Relaxed structures from a DFT study of a C dangling bond (backed by three Si) near the interface of Al2O3 on 4H-SiC(0001)

They can include metastable forms and reference structures, such as a clean host or a free molecule. Learned potentials proposed many of the starting structures, and made any amorphous part.

A periodic cell (Al50C75H3O81Si75, charge -1), relaxed in r2SCAN:
284
Lattice="11.0974 0 0 -0.4268 11.0892 0 0.2194 0.2714 24.2736" pbc="T T T"
C 8.19 0.774 0.12
C 10.333 3.103 0.214
C 7.312 3.713 0.2
C 4.292 4.417 0.176
C 6.511 6.625 0.213
C 0.458 8.169 0.225
C 8.701 8.867 0.241
C 5.598 9.609 0.174
C 0.065 0.072 0.283
C 5.178 1.493 0.312
C 9.53 5.875 0.309
C 3.448 7.493 0.28
C 2.586 10.454 0.276
C 2.217 2.324 0.377
C 1.329 5.236 0.429
Si 6.497 0.247 0.796
Si 0.445 1.848 0.847
Si 8.634 2.516 0.772
Si 5.62 3.249 0.836
Si 7.818 5.419 0.838
Si 4.765 6.165 0.757
Si 6.909 8.369 0.769
Si 9.012 10.646 0.839
Si 1.728 6.999 0.903
Si 9.918 7.576 0.926
Si 3.935 9.189 0.89
Si 0.872 9.87 0.878
Si 3.491 1.053 0.973
Si 2.651 4.038 1.011
Si 10.71 4.727 1.091
C 6.479 0.277 2.721
C 8.609 2.502 2.723
C 5.613 3.246 2.748
C 4.749 6.205 2.703
C 6.919 8.415 2.701
C 9.033 10.643 2.744
C 3.48 1.037 2.822
C 0.5 1.785 2.766
C 7.749 5.446 2.763
C 1.768 6.956 2.802
C 9.891 7.669 2.813
C 3.901 9.186 2.771
C 0.923 9.903 2.773
C 2.634 4.003 2.859
C 10.744 4.717 2.921
Si 5.199 7.927 3.346
Si 1.758 0.54 3.405
Si 9.88 1.283 3.379
Si 6.907 2.01 3.357
Si 3.926 2.768 3.432
Si 9.01 4.217 3.425
Si 6.04 4.977 3.369
Si 3.062 5.739 3.419
Si 8.175 7.173 3.385
Si 2.198 8.677 3.414
Si 10.304 9.405 3.393
Si 7.327 10.139 3.364
Si 4.354 10.892 3.404
Si 0.925 3.485 3.466
Si 0.07 6.458 3.464
C 1.768 0.537 5.303
C 9.88 1.282 5.29
C 6.892 2.011 5.274
C 3.914 2.758 5.319
C 0.926 3.487 5.345
C 9.015 4.226 5.32
C 6.032 4.978 5.281
C 3.057 5.724 5.315
C 0.068 6.457 5.344
C 8.168 7.19 5.291
C 5.187 7.931 5.266
C 2.2 8.674 5.309
C 10.307 9.416 5.294
C 7.319 10.143 5.273
C 4.336 10.889 5.297
Si 6.47 0.287 5.907
Si 3.478 1.03 5.922
Si 0.489 1.764 5.935
Si 8.59 2.504 5.922
Si 5.625 3.253 5.915
Si 2.633 3.993 5.94
Si 10.73 4.724 5.942
Si 7.739 5.468 5.918
Si 4.764 6.212 5.92
Si 1.776 6.949 5.945
Si 9.874 7.692 5.923
Si 6.89 8.422 5.91
Si 3.911 9.162 5.919
Si 0.916 9.901 5.925
Si 9.023 10.645 5.909
C 6.456 0.285 7.799
C 3.475 1.032 7.81
C 0.49 1.763 7.823
C 8.583 2.507 7.817
C 5.623 3.259 7.808
C 2.629 3.991 7.828
C 10.729 4.724 7.83
C 7.746 5.476 7.807
C 4.761 6.213 7.817
C 1.772 6.94 7.832
C 9.873 7.696 7.806
C 6.882 8.425 7.806
C 3.901 9.164 7.819
C 0.917 9.894 7.815
C 9.017 10.648 7.801
Si 8.15 0.778 8.437
Si 5.187 1.53 8.426
Si 2.202 2.264 8.449
Si 10.293 2.99 8.439
Si 4.34 4.486 8.444
Si 9.45 5.976 8.444
Si 8.587 8.922 8.438
Si 10.731 11.121 8.436
Si 7.322 3.766 8.456
Si 1.341 5.213 8.461
Si 6.471 6.698 8.456
Si 3.477 7.439 8.457
Si 0.483 8.167 8.451
Si 5.607 9.652 8.458
Si 2.62 10.402 8.451
C 8.124 0.774 10.336
C 5.182 1.543 10.301
C 10.277 2.978 10.323
C 4.335 4.48 10.344
C 9.464 5.993 10.319
C 6.474 6.694 10.346
C 0.489 8.155 10.348
C 8.579 8.931 10.319
C 10.732 11.109 10.323
C 2.204 2.272 10.363
C 7.326 3.788 10.378
C 1.337 5.198 10.368
C 3.464 7.434 10.359
C 5.592 9.647 10.368
C 2.615 10.414 10.359
Si 0.48 1.754 10.909
Si 8.558 2.495 10.902
Si 5.624 3.257 10.934
Si 10.698 4.72 10.945
Si 9 10.65 10.912
Si 6.409 0.287 10.984
Si 3.493 1.056 10.963
Si 2.63 3.996 10.955
Si 7.795 5.531 11.037
Si 4.771 6.211 10.954
Si 1.757 6.913 10.971
Si 9.863 7.716 10.964
Si 6.88 8.415 10.999
Si 3.883 9.157 10.964
Si 0.911 9.875 10.954
H 0.506 1.71 12.385
H 4.739 6.183 12.447
O 10.593 4.662 12.53
O 9.066 10.737 12.547
O 6.178 0.343 12.615
O 3.63 1.147 12.642
O 8.43 2.438 12.566
O 5.6 3.185 12.611
O 2.772 4.014 12.639
O 1.829 6.869 12.637
O 9.749 7.896 12.619
O 6.914 8.277 12.598
O 3.759 9.249 12.616
O 0.885 9.682 12.599
O 8.019 5.687 12.672
Al 4.249 10.82 13.485
Al 3.993 2.895 13.581
Al 8.12 7.431 13.563
Al 9.345 4.134 13.655
Al 1.994 8.489 13.686
Al 10.162 9.447 13.693
Al 9.553 1.063 13.753
Al 6.897 2.372 13.763
Al 2.539 5.428 13.94
O 10.31 2.64 14.145
O 10.481 11.142 14.401
O 7.946 1.04 14.611
O 7.726 3.782 14.595
O 8.692 8.921 14.614
O 2.704 10.149 14.596
O 5.11 1.943 14.662
O 3.914 4.395 14.75
O 2.861 7.09 14.737
O 0.456 8.768 14.777
O 2.028 1.709 14.874
Al 1.093 11.077 14.873
O 1.246 4.572 14.965
O 9.75 5.263 15.033
Al 0.691 2.825 15.065
O 5.156 10.428 15.116
O 7.603 6.834 15.23
Al 7.932 5.155 15.726
Al 6.651 11.198 15.778
Al 0.113 5.515 15.984
Al 3.82 9.616 16.061
Al 8.122 8.411 16.218
Al 4.694 1.42 16.291
Al 4.41 4.413 16.444
Al 2.818 7.174 16.498
O 10.953 2.419 16.647
O 0.953 6.912 16.626
Al 0.353 8.636 16.613
O 0.574 10.689 16.607
O 6.204 4.392 16.764
O 4.516 8.002 16.817
O 6.367 1.4 16.898
O 2.304 8.896 16.851
O 7.349 10.041 16.891
O 3.468 11.116 17.014
O 3.999 2.805 17.186
O 9.677 8.468 17.15
O 8.886 5.101 17.302
O 3.219 5.547 17.289
Al 0.232 0.964 17.561
O 0.326 4.733 17.639
Al 6.829 2.961 17.703
O 7.264 7.478 17.69
Al 10.024 3.598 17.771
Al 1.913 10.458 17.855
O 8.513 2.651 18.076
Al 5.606 7.796 18.205
Al 8.632 6.529 18.332
O 1.84 1.101 18.354
Al 1.843 5.186 18.446
O 9.638 11.266 18.522
Al 3.213 2.157 18.649
O 0.568 9.071 18.597
Al 7.094 10.336 18.675
O 5.512 9.505 18.873
Al 9.889 9.112 18.993
O 10.597 2.674 19.269
O 2.297 3.587 19.276
Al 9.133 1.489 19.403
O 6.134 3.466 19.357
O 9.812 7.262 19.418
O 2.65 10.024 19.378
O 7.345 0.837 19.537
O 4.565 1.194 19.48
O 5.328 6.478 19.498
O 8.161 9.321 19.588
O 8.072 5.561 19.709
O 1.671 6.465 19.7
Al 4.276 10.472 19.687
Al 1.762 8.411 19.83
Al 6.433 5.131 19.931
Al 0.905 2.948 20.259
Al 5.894 2.049 20.455
O 3.388 8.15 20.585
Al 9.357 6.299 20.892
O 10.196 9.752 20.869
O 1.486 1.411 21.043
Al 4.422 6.905 21.067
O 9.594 1.17 21.193
O 0.572 4.293 21.287
Al 8.527 9.216 21.388
O 4.506 10.327 21.443
Al 11.133 0.282 21.485
Al 1.525 5.812 21.458
O 1.332 8.976 21.538
O 4.408 2.562 21.592
O 3.432 5.468 21.578
O 8.244 7.446 21.662
O 7.174 2.332 21.789
O 6.387 5.156 21.765
O 10.948 6.75 21.783
O 9.104 4.755 21.944
O 5.719 7.882 21.861
Al 2.999 9.316 22.043
O 7.27 10.371 21.961
Al 2.957 1.453 22.126
Al 8.255 0.957 22.386
Al 7.606 3.958 22.508
Al 5.757 9.6 22.481
Al 3.944 4.074 22.616
Al 6.897 6.79 22.559
Al -0.006 8.413 22.598
Al 10.644 4.757 22.897
O 2.73 10.953 23.015
O 0.397 0.328 23.131
O 3.515 8.029 23.123
O 9.401 9.14 23.086
O 2.624 2.829 23.181
O 1.319 5.369 23.266
H 5.369 1.758 23.491

A periodic cell (Al50C75H3O81Si75, charge +1), relaxed in r2SCAN:
284
Lattice="11.0974 0 0 -0.4268 11.0892 0 0.2194 0.2714 24.2736" pbc="T T T"
C 8.16 0.785 0.116
C 10.307 3.066 0.215
C 7.29 3.72 0.209
C 4.265 4.424 0.168
C 6.461 6.647 0.21
C 0.426 8.193 0.195
C 5.569 9.614 0.172
C 0.038 0.074 0.282
C 5.157 1.498 0.306
C 3.412 7.503 0.266
C 8.655 8.905 0.251
C 2.572 10.463 0.269
C 2.2 2.323 0.366
C 1.279 5.225 0.377
C 9.423 5.953 0.658
Si 6.468 0.251 0.798
Si 8.589 2.505 0.791
Si 5.582 3.249 0.836
Si 4.715 6.174 0.755
Si 6.87 8.391 0.786
Si 0.449 1.826 0.877
Si 7.671 5.42 0.868
Si 1.687 7.004 0.867
Si 3.906 9.197 0.894
Si 0.86 9.888 0.879
Si 8.98 10.678 0.852
Si 3.474 1.057 0.976
Si 2.628 4.038 0.999
Si 9.904 7.715 0.966
Si 10.712 4.694 1.069
C 6.459 0.284 2.718
C 8.591 2.509 2.721
C 5.592 3.253 2.742
C 4.724 6.213 2.696
C 6.896 8.425 2.705
C 9.013 10.655 2.749
C 3.464 1.044 2.82
C 0.485 1.787 2.772
C 2.613 4.009 2.844
C 7.74 5.463 2.792
C 1.742 6.955 2.771
C 9.873 7.685 2.846
C 3.881 9.191 2.769
C 0.908 9.913 2.769
C 10.717 4.721 2.913
Si 1.751 0.544 3.417
Si 9.863 1.29 3.394
Si 6.883 2.013 3.364
Si 3.905 2.772 3.435
Si 8.992 4.213 3.438
Si 5.992 4.977 3.376
Si 3.038 5.744 3.415
Si 8.147 7.2 3.406
Si 5.175 7.936 3.355
Si 2.181 8.679 3.411
Si 10.297 9.442 3.411
Si 7.305 10.151 3.375
Si 4.335 10.897 3.41
Si 0.918 3.484 3.468
Si 0.06 6.465 3.467
C 1.755 0.543 5.303
C 9.866 1.289 5.291
C 6.879 2.017 5.271
C 3.899 2.766 5.314
C 0.909 3.495 5.34
C 9.003 4.233 5.321
C 6.021 4.986 5.275
C 3.041 5.731 5.305
C 0.055 6.46 5.339
C 8.155 7.199 5.296
C 5.173 7.938 5.264
C 2.185 8.675 5.301
C 10.295 9.424 5.298
C 7.305 10.15 5.273
C 4.322 10.895 5.295
Si 6.455 0.293 5.914
Si 3.467 1.036 5.929
Si 0.476 1.768 5.943
Si 8.575 2.507 5.931
Si 5.611 3.255 5.919
Si 2.622 4.001 5.944
Si 7.725 5.476 5.927
Si 4.748 6.224 5.923
Si 1.765 6.955 5.95
Si 9.863 7.7 5.933
Si 6.872 8.433 5.919
Si 3.896 9.169 5.923
Si 0.909 9.906 5.933
Si 9.005 10.653 5.918
Si 10.718 4.728 5.952
C 6.448 0.29 7.797
C 3.466 1.038 7.808
C 0.482 1.769 7.822
C 8.574 2.512 7.816
C 5.614 3.265 7.804
C 2.619 3.996 7.824
C 10.719 4.729 7.829
C 7.737 5.481 7.805
C 4.752 6.217 7.81
C 1.762 6.944 7.829
C 9.866 7.701 7.805
C 6.873 8.43 7.804
C 3.891 9.168 7.815
C 0.91 9.898 7.814
C 9.009 10.652 7.8
Si 8.142 0.783 8.443
Si 5.179 1.534 8.428
Si 10.285 2.995 8.445
Si 4.33 4.491 8.445
Si 8.578 8.928 8.444
Si 10.725 11.126 8.441
Si 2.195 2.27 8.453
Si 7.314 3.772 8.461
Si 1.333 5.218 8.465
Si 9.441 5.982 8.451
Si 6.46 6.705 8.46
Si 3.468 7.445 8.459
Si 0.476 8.172 8.456
Si 5.597 9.658 8.462
Si 2.613 10.407 8.456
C 8.121 0.778 10.335
C 5.179 1.548 10.298
C 10.273 2.983 10.324
C 4.33 4.484 10.338
C 9.458 5.997 10.319
C 6.468 6.699 10.345
C 0.484 8.159 10.348
C 8.574 8.934 10.319
C 10.729 11.112 10.322
C 2.201 2.275 10.36
C 7.324 3.793 10.373
C 1.331 5.201 10.366
C 3.458 7.438 10.354
C 5.587 9.65 10.364
C 2.612 10.418 10.358
Si 0.478 1.757 10.911
Si 8.555 2.499 10.906
Si 5.623 3.263 10.931
Si 8.998 10.653 10.916
Si 6.407 0.289 10.983
Si 3.491 1.061 10.964
Si 2.627 3.999 10.954
Si 10.693 4.724 10.95
Si 7.789 5.537 11.042
Si 4.766 6.215 10.954
Si 1.754 6.915 10.972
Si 9.859 7.719 10.969
Si 6.875 8.419 11.003
Si 3.879 9.159 10.964
Si 0.909 9.878 10.958
H 0.508 1.71 12.386
H 4.734 6.188 12.445
O 10.587 4.675 12.533
O 9.073 10.738 12.549
O 6.181 0.338 12.612
O 3.634 1.149 12.64
O 8.431 2.441 12.565
O 5.608 3.194 12.601
O 2.774 4.015 12.633
O 1.835 6.868 12.634
O 9.748 7.898 12.62
O 6.911 8.285 12.601
O 3.757 9.251 12.615
O 0.889 9.682 12.601
O 8.009 5.7 12.673
Al 4.252 10.824 13.48
Al 4.008 2.904 13.572
Al 8.116 7.435 13.567
Al 9.356 4.129 13.668
Al 2.006 8.488 13.683
Al 10.171 9.442 13.698
Al 9.568 1.059 13.755
Al 6.907 2.373 13.762
Al 2.554 5.434 13.931
O 10.326 2.637 14.136
O 10.495 11.136 14.405
O 7.964 1.036 14.609
O 5.143 1.956 14.641
O 7.739 3.78 14.597
O 8.699 8.919 14.621
O 2.715 10.153 14.601
O 3.934 4.405 14.73
O 2.877 7.097 14.731
O 0.468 8.752 14.777
O 2.048 1.713 14.871
Al 1.109 11.087 14.867
O 1.264 4.573 14.96
Al 0.708 2.826 15.053
O 9.759 5.251 15.058
O 5.157 10.461 15.133
O 7.614 6.833 15.244
Al 7.932 5.149 15.736
Al 6.687 11.183 15.777
Al 0.138 5.513 15.978
Al 3.827 9.624 16.066
Al 8.147 8.39 16.224
Al 4.74 1.393 16.252
Al 4.442 4.413 16.416
Al 2.846 7.176 16.49
O 10.961 2.404 16.632
O 0.983 6.9 16.645
Al 0.377 8.627 16.602
O 0.594 10.693 16.609
O 6.234 4.399 16.754
O 4.538 8.013 16.82
O 6.4 1.385 16.897
O 2.317 8.896 16.856
O 7.367 10.02 16.902
O 3.476 11.132 17.027
O 4.054 2.794 17.137
O 9.705 8.465 17.154
O 8.875 5.07 17.328
O 3.256 5.549 17.271
Al 0.236 0.954 17.553
O 0.337 4.717 17.634
Al 6.852 2.957 17.679
Al 10.033 3.581 17.745
O 7.298 7.451 17.728
Al 1.923 10.461 17.853
O 8.529 2.623 18.073
Al 5.632 7.786 18.199
O 1.843 1.121 18.375
Al 1.869 5.191 18.404
Al 8.651 6.482 18.372
O 9.666 11.233 18.547
Al 3.275 2.139 18.577
O 0.578 9.082 18.616
Al 7.114 10.324 18.679
O 5.541 9.489 18.889
Al 9.896 9.085 18.967
O 10.62 2.637 19.239
O 2.373 3.579 19.207
O 6.169 3.465 19.349
Al 9.15 1.473 19.392
O 9.821 7.256 19.44
O 2.684 10.02 19.36
O 4.596 1.2 19.474
O 5.364 6.46 19.509
O 7.363 0.823 19.561
O 8.188 9.321 19.61
O 1.68 6.451 19.684
Al 4.302 10.482 19.662
O 8.146 5.511 19.787
Al 1.78 8.428 19.819
Al 6.48 5.118 19.933
Al 1.005 2.852 20.107
Al 5.932 2.047 20.435
O 3.384 8.137 20.589
Al 9.429 6.306 20.946
O 1.512 1.378 21.04
Al 4.422 6.89 21.038
O 10.208 9.701 20.965
O 9.617 1.169 21.2
O 0.661 4.194 21.188
Al 1.502 5.822 21.422
Al 8.509 9.201 21.398
O 4.508 10.338 21.431
Al 11.155 0.272 21.477
O 1.367 9.08 21.514
O 4.429 2.562 21.6
O 3.415 5.476 21.597
O 8.272 7.419 21.719
O 7.208 2.351 21.79
O 6.435 5.152 21.779
O 11.013 6.841 21.767
O 5.712 7.885 21.853
Al 3.026 9.332 22.021
O 7.264 10.37 21.968
Al 2.993 1.443 22.107
O 9.234 4.737 22.076
Al 8.257 0.952 22.37
Al 7.644 3.966 22.513
Al -0.017 8.534 22.507
Al 5.748 9.606 22.473
Al 3.935 4.065 22.601
Al 6.873 6.793 22.552
Al 10.836 4.223 22.733
O 2.748 10.96 23.026
O 0.378 0.333 23.138
O 3.499 8.04 23.12
O 9.356 9.159 23.122
O 2.604 2.813 23.169
O 1.232 5.246 23.227
H 5.352 1.764 23.485

A periodic cell (Al50C75H3O81Si75, net moment 1 μB), relaxed in r2SCAN:
284
Lattice="11.0974 0 0 -0.4268 11.0892 0 0.2194 0.2714 24.2736" pbc="T T T"
C 8.172 0.784 0.117
C 10.321 3.065 0.215
C 7.302 3.725 0.208
C 4.275 4.423 0.171
C 6.474 6.643 0.215
C 0.437 8.193 0.199
C 8.671 8.902 0.248
C 5.579 9.614 0.173
C 0.052 0.077 0.287
C 5.167 1.5 0.309
C 3.422 7.5 0.273
C 2.581 10.462 0.278
C 2.208 2.322 0.372
C 1.292 5.223 0.38
C 9.45 5.949 0.525
Si 6.479 0.251 0.798
Si 8.601 2.508 0.787
Si 5.598 3.253 0.838
Si 4.732 6.174 0.759
Si 6.885 8.386 0.781
Si 8.994 10.67 0.848
Si 0.453 1.826 0.877
Si 7.714 5.428 0.88
Si 1.698 7.002 0.867
Si 3.917 9.193 0.895
Si 0.867 9.883 0.878
Si 3.485 1.057 0.978
Si 2.635 4.04 1
Si 9.91 7.686 0.959
Si 10.71 4.713 1.054
C 6.465 0.284 2.72
C 8.596 2.509 2.721
C 5.597 3.254 2.745
C 4.73 6.212 2.701
C 6.902 8.425 2.705
C 9.019 10.655 2.748
C 3.469 1.045 2.822
C 0.488 1.79 2.774
C 2.616 4.011 2.846
C 7.728 5.457 2.783
C 1.746 6.955 2.773
C 9.877 7.69 2.829
C 3.886 9.191 2.771
C 0.911 9.912 2.77
C 10.719 4.723 2.89
Si 1.752 0.544 3.414
Si 9.866 1.29 3.39
Si 6.889 2.015 3.361
Si 3.91 2.775 3.433
Si 8.993 4.221 3.428
Si 6.011 4.982 3.382
Si 3.043 5.746 3.413
Si 8.156 7.19 3.398
Si 5.182 7.934 3.353
Si 2.183 8.679 3.408
Si 10.296 9.428 3.409
Si 7.313 10.149 3.371
Si 4.34 10.897 3.408
Si 0.912 3.494 3.462
Si 0.057 6.465 3.456
C 1.758 0.544 5.303
C 9.868 1.29 5.291
C 6.881 2.019 5.272
C 3.901 2.766 5.315
C 0.912 3.497 5.336
C 9.005 4.234 5.315
C 6.018 4.986 5.283
C 3.043 5.731 5.307
C 0.056 6.461 5.333
C 8.157 7.199 5.293
C 5.176 7.937 5.266
C 2.188 8.677 5.301
C 10.297 9.426 5.299
C 7.308 10.151 5.274
C 4.325 10.896 5.296
Si 6.459 0.294 5.912
Si 3.469 1.037 5.925
Si 0.479 1.771 5.937
Si 8.579 2.511 5.926
Si 5.612 3.259 5.918
Si 2.621 4.001 5.939
Si 10.719 4.731 5.944
Si 7.727 5.476 5.922
Si 4.75 6.22 5.923
Si 1.763 6.954 5.944
Si 9.865 7.699 5.927
Si 6.878 8.431 5.915
Si 3.898 9.168 5.92
Si 0.908 9.907 5.93
Si 9.011 10.653 5.916
C 6.449 0.291 7.798
C 3.468 1.039 7.808
C 0.483 1.771 7.821
C 8.575 2.514 7.815
C 5.615 3.265 7.806
C 2.62 3.997 7.824
C 10.72 4.731 7.827
C 7.738 5.482 7.805
C 4.752 6.219 7.814
C 1.762 6.945 7.828
C 9.867 7.702 7.804
C 6.874 8.431 7.806
C 3.893 9.17 7.816
C 0.911 9.899 7.814
C 9.009 10.654 7.802
Si 8.143 0.784 8.44
Si 5.18 1.535 8.426
Si 2.196 2.271 8.449
Si 10.286 2.997 8.44
Si 4.331 4.492 8.443
Si 9.442 5.982 8.446
Si 8.58 8.928 8.441
Si 10.726 11.127 8.437
Si 7.316 3.773 8.457
Si 1.333 5.22 8.461
Si 6.462 6.705 8.458
Si 3.468 7.445 8.457
Si 0.476 8.173 8.452
Si 5.6 9.658 8.46
Si 2.614 10.408 8.453
C 8.121 0.779 10.336
C 5.179 1.549 10.299
C 10.273 2.984 10.323
C 4.331 4.485 10.339
C 9.459 5.999 10.318
C 6.469 6.7 10.346
C 0.485 8.16 10.347
C 8.575 8.935 10.319
C 10.729 11.114 10.321
C 2.201 2.277 10.359
C 7.324 3.794 10.374
C 1.332 5.203 10.365
C 3.458 7.44 10.356
C 5.588 9.651 10.367
C 2.612 10.42 10.358
Si 0.477 1.759 10.908
Si 8.555 2.501 10.902
Si 5.623 3.264 10.928
Si 10.694 4.726 10.947
Si 8.998 10.654 10.913
Si 6.407 0.292 10.982
Si 3.491 1.062 10.961
Si 2.627 4.001 10.952
Si 7.79 5.538 11.039
Si 4.766 6.216 10.952
Si 1.754 6.917 10.97
Si 9.859 7.721 10.965
Si 6.876 8.42 11.002
Si 3.879 9.162 10.962
Si 0.909 9.88 10.954
H 0.507 1.712 12.383
H 4.732 6.189 12.444
O 10.59 4.674 12.531
O 9.073 10.739 12.547
O 6.181 0.343 12.613
O 3.634 1.152 12.64
O 8.432 2.443 12.564
O 5.608 3.195 12.601
O 2.775 4.017 12.634
O 1.834 6.871 12.635
O 9.749 7.899 12.62
O 6.913 8.285 12.601
O 3.756 9.252 12.615
O 0.889 9.685 12.6
O 8.012 5.698 12.673
Al 4.251 10.826 13.479
Al 4.008 2.905 13.569
Al 8.118 7.434 13.564
Al 9.354 4.13 13.662
Al 2.007 8.491 13.68
Al 10.17 9.445 13.694
Al 9.567 1.061 13.751
Al 6.906 2.372 13.759
Al 2.553 5.435 13.929
O 10.324 2.639 14.134
O 10.492 11.138 14.404
O 7.963 1.037 14.608
O 5.14 1.957 14.643
O 7.738 3.781 14.596
O 8.701 8.919 14.621
O 2.716 10.155 14.599
O 3.934 4.405 14.732
O 2.878 7.098 14.731
O 0.469 8.76 14.777
O 2.044 1.712 14.87
Al 1.105 11.084 14.868
O 1.264 4.573 14.959
Al 0.706 2.826 15.052
O 9.761 5.251 15.052
O 5.158 10.46 15.131
O 7.616 6.832 15.241
Al 7.937 5.149 15.734
Al 6.685 11.186 15.777
Al 0.136 5.512 15.979
Al 3.828 9.624 16.065
Al 8.147 8.392 16.224
Al 4.739 1.396 16.255
Al 4.441 4.413 16.419
Al 2.843 7.176 16.49
O 10.96 2.406 16.631
O 0.978 6.903 16.637
Al 0.373 8.63 16.604
O 0.591 10.694 16.609
O 6.233 4.397 16.757
O 4.535 8.011 16.822
O 2.316 8.897 16.85
O 6.4 1.39 16.895
O 7.366 10.022 16.899
O 3.476 11.132 17.022
O 4.051 2.794 17.142
O 9.703 8.467 17.154
O 8.884 5.077 17.322
O 3.254 5.548 17.27
Al 0.236 0.959 17.558
O 0.343 4.718 17.634
Al 6.85 2.958 17.69
Al 10.036 3.583 17.75
O 7.294 7.452 17.72
Al 1.923 10.459 17.852
O 8.53 2.632 18.081
Al 5.629 7.786 18.205
O 1.848 1.116 18.369
Al 1.873 5.187 18.412
Al 8.649 6.489 18.37
O 9.658 11.235 18.536
Al 3.275 2.136 18.586
O 0.581 9.081 18.611
Al 7.117 10.323 18.68
O 5.54 9.491 18.885
Al 9.9 9.09 18.98
O 10.63 2.63 19.233
O 2.371 3.576 19.211
Al 9.15 1.471 19.396
O 6.163 3.467 19.354
O 9.825 7.253 19.434
O 2.689 10.016 19.354
O 4.6 1.198 19.472
O 5.359 6.465 19.512
O 7.366 0.823 19.551
O 8.183 9.312 19.607
O 1.688 6.45 19.682
Al 4.305 10.479 19.669
O 8.138 5.517 19.775
Al 1.78 8.429 19.827
Al 6.476 5.123 19.941
Al 1.003 2.856 20.122
Al 5.924 2.052 20.448
O 3.383 8.138 20.596
Al 9.431 6.302 20.943
O 10.207 9.714 20.931
O 1.518 1.377 21.034
Al 4.425 6.897 21.057
O 9.619 1.169 21.197
O 0.66 4.199 21.193
Al 1.508 5.821 21.428
Al 8.519 9.2 21.4
O 4.514 10.335 21.433
Al 11.158 0.269 21.483
O 1.363 9.086 21.517
O 4.427 2.56 21.599
O 3.422 5.474 21.596
O 11.023 6.841 21.749
O 8.277 7.418 21.711
O 7.208 2.348 21.788
O 6.439 5.153 21.781
O 5.726 7.886 21.852
O 9.233 4.725 22.043
Al 3.024 9.333 22.035
O 7.27 10.37 21.963
Al 2.985 1.443 22.119
Al 8.263 0.952 22.377
Al 7.65 3.965 22.52
Al -0.003 8.513 22.531
Al 5.756 9.605 22.479
Al 3.94 4.067 22.611
Al 6.887 6.793 22.563
Al 10.829 4.25 22.747
O 2.754 10.961 23.028
O 0.396 0.363 23.137
O 3.512 8.037 23.119
O 9.376 9.165 23.107
O 2.608 2.818 23.172
O 1.242 5.259 23.223
H 5.36 1.764 23.489
